Relaxed structures from a DFT study of O3 adsorbed on Pt(111)

They can include metastable forms and reference structures, such as a clean host or a free molecule. Learned potentials proposed many of the starting structures, and made any amorphous part.

A slab (O3Pt76), relaxed in rev-vdW-DF2 with the first 38 atoms held:
79
Lattice="12.1874 0 0 -6.0937 10.5546 0 0 0 22.5" pbc="T T F"
Pt 0 0 6
Pt 4.811 0.555 6
Pt 9.622 1.111 6
Pt 2.245 1.667 6
Pt 7.056 2.222 6
Pt -0.321 2.777 6
Pt 4.49 3.333 6
Pt 9.301 3.889 6
Pt 1.924 4.444 6
Pt 6.735 5 6
Pt -0.641 5.555 6
Pt 4.169 6.111 6
Pt -3.207 6.666 6
Pt 1.604 7.222 6
Pt 6.414 7.777 6
Pt -0.962 8.333 6
Pt 3.849 8.888 6
Pt -3.528 9.444 6
Pt 1.283 9.999 6
Pt 3.207 0.37 8.283
Pt 8.018 0.926 8.283
Pt 0.641 1.481 8.283
Pt 5.452 2.037 8.283
Pt 10.263 2.592 8.283
Pt 2.886 3.148 8.283
Pt 7.697 3.703 8.283
Pt 0.321 4.259 8.283
Pt 5.132 4.814 8.283
Pt -2.245 5.37 8.283
Pt 2.566 5.925 8.283
Pt 7.377 6.481 8.283
Pt 0 7.036 8.283
Pt 4.811 7.592 8.283
Pt -2.566 8.147 8.283
Pt 2.245 8.703 8.283
Pt -5.132 9.258 8.283
Pt -0.321 9.814 8.283
Pt 4.49 10.369 8.283
Pt 1.611 0.181 10.54
Pt 11.233 1.292 10.529
Pt 3.854 1.847 10.537
Pt 1.292 2.959 10.538
Pt -1.273 4.065 10.536
Pt 3.537 4.627 10.533
Pt 8.345 5.183 10.541
Pt 0.969 5.737 10.534
Pt 5.777 6.292 10.533
Pt -1.593 6.844 10.533
Pt 3.212 7.404 10.541
Pt -4.163 7.959 10.54
Pt 5.458 9.072 10.535
Pt -1.918 9.623 10.536
Pt 6.429 0.74 10.567
Pt 8.655 2.405 10.569
Pt 6.111 3.5 10.581
Pt 0.655 8.533 10.581
Pt 2.881 10.179 10.569
Pt 0.025 0 12.837
Pt 4.809 0.556 12.806
Pt 9.673 1.118 12.807
Pt 2.251 1.673 12.838
Pt -0.3 2.781 12.836
Pt 4.474 3.352 12.83
Pt 9.338 3.916 12.825
Pt 1.936 4.44 12.836
Pt 6.746 5.053 12.838
Pt -0.621 5.554 12.834
Pt 4.185 6.113 12.837
Pt -3.192 6.679 12.836
Pt 1.623 7.178 12.838
Pt 6.433 7.787 12.836
Pt -0.971 8.314 12.828
Pt 3.892 8.875 12.828
Pt -3.52 9.45 12.836
Pt 7.053 2.302 12.899
Pt 1.302 9.926 12.902
O 7.166 1.995 14.894
O 1.345 10.255 14.897
O 6.591 0.762 15.246

A slab (O3Pt76), relaxed in rev-vdW-DF2 with the first 38 atoms held:
79
Lattice="12.1874 0 0 -6.0937 10.5546 0 0 0 22.5" pbc="T T F"
Pt 0 0 6
Pt 4.811 0.555 6
Pt 9.622 1.111 6
Pt 2.245 1.667 6
Pt 7.056 2.222 6
Pt -0.321 2.777 6
Pt 4.49 3.333 6
Pt 9.301 3.889 6
Pt 1.924 4.444 6
Pt 6.735 5 6
Pt -0.641 5.555 6
Pt 4.169 6.111 6
Pt -3.207 6.666 6
Pt 1.604 7.222 6
Pt 6.414 7.777 6
Pt -0.962 8.333 6
Pt 3.849 8.888 6
Pt -3.528 9.444 6
Pt 1.283 9.999 6
Pt 3.207 0.37 8.283
Pt 8.018 0.926 8.283
Pt 0.641 1.481 8.283
Pt 5.452 2.037 8.283
Pt 10.263 2.592 8.283
Pt 2.886 3.148 8.283
Pt 7.697 3.703 8.283
Pt 0.321 4.259 8.283
Pt 5.132 4.814 8.283
Pt -2.245 5.37 8.283
Pt 2.566 5.925 8.283
Pt 7.377 6.481 8.283
Pt 0 7.036 8.283
Pt 4.811 7.592 8.283
Pt -2.566 8.147 8.283
Pt 2.245 8.703 8.283
Pt -5.132 9.258 8.283
Pt -0.321 9.814 8.283
Pt 4.49 10.369 8.283
Pt 1.601 0.18 10.534
Pt 6.417 0.73 10.538
Pt 11.223 1.282 10.533
Pt 3.848 1.843 10.54
Pt 8.659 2.395 10.535
Pt 1.28 2.955 10.539
Pt 6.097 3.511 10.536
Pt -1.281 4.064 10.539
Pt 3.528 4.619 10.534
Pt 0.958 5.734 10.533
Pt 3.207 7.399 10.54
Pt 0.641 8.505 10.533
Pt -1.921 9.622 10.534
Pt 2.893 10.172 10.533
Pt 8.349 5.184 10.555
Pt 5.776 6.298 10.555
Pt -1.626 6.843 10.578
Pt -4.169 7.949 10.589
Pt 5.47 9.045 10.579
Pt -0.002 0.018 12.83
Pt 4.822 0.555 12.834
Pt 9.623 1.097 12.836
Pt 2.249 1.668 12.836
Pt 7.058 2.207 12.835
Pt -0.317 2.766 12.836
Pt 4.486 3.324 12.832
Pt 9.309 3.846 12.82
Pt 1.923 4.434 12.833
Pt 6.729 4.967 12.811
Pt -0.608 5.531 12.834
Pt 4.147 6.087 12.82
Pt 1.604 7.213 12.835
Pt -0.939 8.338 12.827
Pt 3.82 8.895 12.835
Pt -3.513 9.471 12.807
Pt 1.286 9.993 12.832
Pt -3.156 6.628 12.91
Pt 6.362 7.788 12.911
O -3.443 6.705 14.914
O 6.624 7.628 14.915
O 7.392 6.497 15.231

A slab (O3Pt76), relaxed in rev-vdW-DF2 with the first 38 atoms held:
79
Lattice="12.1874 0 0 -6.0937 10.5546 0 0 0 22.5" pbc="T T F"
Pt 0 0 6
Pt 4.811 0.555 6
Pt 9.622 1.111 6
Pt 2.245 1.667 6
Pt 7.056 2.222 6
Pt -0.321 2.777 6
Pt 4.49 3.333 6
Pt 9.301 3.889 6
Pt 1.924 4.444 6
Pt 6.735 5 6
Pt -0.641 5.555 6
Pt 4.169 6.111 6
Pt -3.207 6.666 6
Pt 1.604 7.222 6
Pt 6.414 7.777 6
Pt -0.962 8.333 6
Pt 3.849 8.888 6
Pt -3.528 9.444 6
Pt 1.283 9.999 6
Pt 3.207 0.37 8.283
Pt 8.018 0.926 8.283
Pt 0.641 1.481 8.283
Pt 5.452 2.037 8.283
Pt 10.263 2.592 8.283
Pt 2.886 3.148 8.283
Pt 7.697 3.703 8.283
Pt 0.321 4.259 8.283
Pt 5.132 4.814 8.283
Pt -2.245 5.37 8.283
Pt 2.566 5.925 8.283
Pt 7.377 6.481 8.283
Pt 0 7.036 8.283
Pt 4.811 7.592 8.283
Pt -2.566 8.147 8.283
Pt 2.245 8.703 8.283
Pt -5.132 9.258 8.283
Pt -0.321 9.814 8.283
Pt 4.49 10.369 8.283
Pt 1.604 0.182 10.528
Pt 6.415 0.738 10.542
Pt 11.227 1.293 10.538
Pt 3.847 1.849 10.534
Pt 8.658 2.405 10.533
Pt 1.283 2.96 10.541
Pt 6.096 3.516 10.534
Pt -1.28 4.068 10.535
Pt 3.529 4.628 10.539
Pt 0.967 5.737 10.535
Pt 5.776 6.293 10.54
Pt 3.211 7.409 10.531
Pt 5.458 9.073 10.534
Pt 2.887 10.181 10.533
Pt 8.351 5.199 10.578
Pt -1.604 6.855 10.564
Pt -4.159 7.948 10.569
Pt 0.626 8.513 10.579
Pt -1.914 9.618 10.569
Pt 0.001 0.01 12.836
Pt 4.815 0.594 12.828
Pt 9.635 1.114 12.834
Pt 2.249 1.679 12.835
Pt 7.061 2.23 12.835
Pt -0.311 2.774 12.837
Pt 4.49 3.344 12.833
Pt 9.309 3.858 12.826
Pt 1.934 4.443 12.837
Pt 6.705 4.984 12.835
Pt -0.623 5.543 12.802
Pt 4.17 6.115 12.835
Pt 1.644 7.216 12.826
Pt 6.39 7.792 12.827
Pt 3.856 8.9 12.834
Pt -3.547 9.48 12.809
Pt 1.323 10.03 12.837
Pt -3.252 6.622 12.899
Pt -0.9 8.375 12.895
O -3.032 6.854 14.897
O -1.176 8.23 14.894
O -1.676 6.965 15.241

A slab (O3Pt76), relaxed in rev-vdW-DF2 with the first 38 atoms held:
79
Lattice="12.1874 0 0 -6.0937 10.5546 0 0 0 22.5" pbc="T T F"
Pt 0 0 6
Pt 4.811 0.555 6
Pt 9.622 1.111 6
Pt 2.245 1.667 6
Pt 7.056 2.222 6
Pt -0.321 2.777 6
Pt 4.49 3.333 6
Pt 9.301 3.889 6
Pt 1.924 4.444 6
Pt 6.735 5 6
Pt -0.641 5.555 6
Pt 4.169 6.111 6
Pt -3.207 6.666 6
Pt 1.604 7.222 6
Pt 6.414 7.777 6
Pt -0.962 8.333 6
Pt 3.849 8.888 6
Pt -3.528 9.444 6
Pt 1.283 9.999 6
Pt 3.207 0.37 8.283
Pt 8.018 0.926 8.283
Pt 0.641 1.481 8.283
Pt 5.452 2.037 8.283
Pt 10.263 2.592 8.283
Pt 2.886 3.148 8.283
Pt 7.697 3.703 8.283
Pt 0.321 4.259 8.283
Pt 5.132 4.814 8.283
Pt -2.245 5.37 8.283
Pt 2.566 5.925 8.283
Pt 7.377 6.481 8.283
Pt 0 7.036 8.283
Pt 4.811 7.592 8.283
Pt -2.566 8.147 8.283
Pt 2.245 8.703 8.283
Pt -5.132 9.258 8.283
Pt -0.321 9.814 8.283
Pt 4.49 10.369 8.283
Pt 6.428 0.734 10.534
Pt 11.235 1.285 10.529
Pt 3.859 1.846 10.536
Pt 8.666 2.401 10.533
Pt 1.289 2.951 10.53
Pt 6.111 3.514 10.539
Pt -1.28 4.057 10.53
Pt 3.539 4.621 10.538
Pt 0.98 5.733 10.528
Pt 5.783 6.285 10.533
Pt -1.594 6.845 10.54
Pt 3.214 7.401 10.533
Pt 5.459 9.064 10.538
Pt 2.889 10.168 10.536
Pt 1.626 0.156 10.572
Pt 8.358 5.207 10.588
Pt -4.156 7.96 10.571
Pt 0.62 8.512 10.585
Pt -1.923 9.621 10.575
Pt 12.158 0.013 12.83
Pt 4.856 0.582 12.814
Pt 9.636 1.091 12.831
Pt 2.26 1.715 12.829
Pt 7.083 2.211 12.839
Pt -0.3 2.755 12.838
Pt 4.518 3.335 12.836
Pt 9.329 3.828 12.841
Pt 1.963 4.434 12.838
Pt 6.739 4.974 12.844
Pt -0.575 5.484 12.784
Pt 4.195 6.103 12.835
Pt 1.668 7.189 12.841
Pt 6.408 7.754 12.815
Pt 3.865 8.878 12.84
Pt 1.323 9.999 12.847
Pt -3.189 6.564 12.865
Pt -0.858 8.307 12.864
Pt -3.566 9.515 12.864
O -2.089 7.487 14.52
O -3.389 9.409 14.861
O -2.746 8.297 15.433
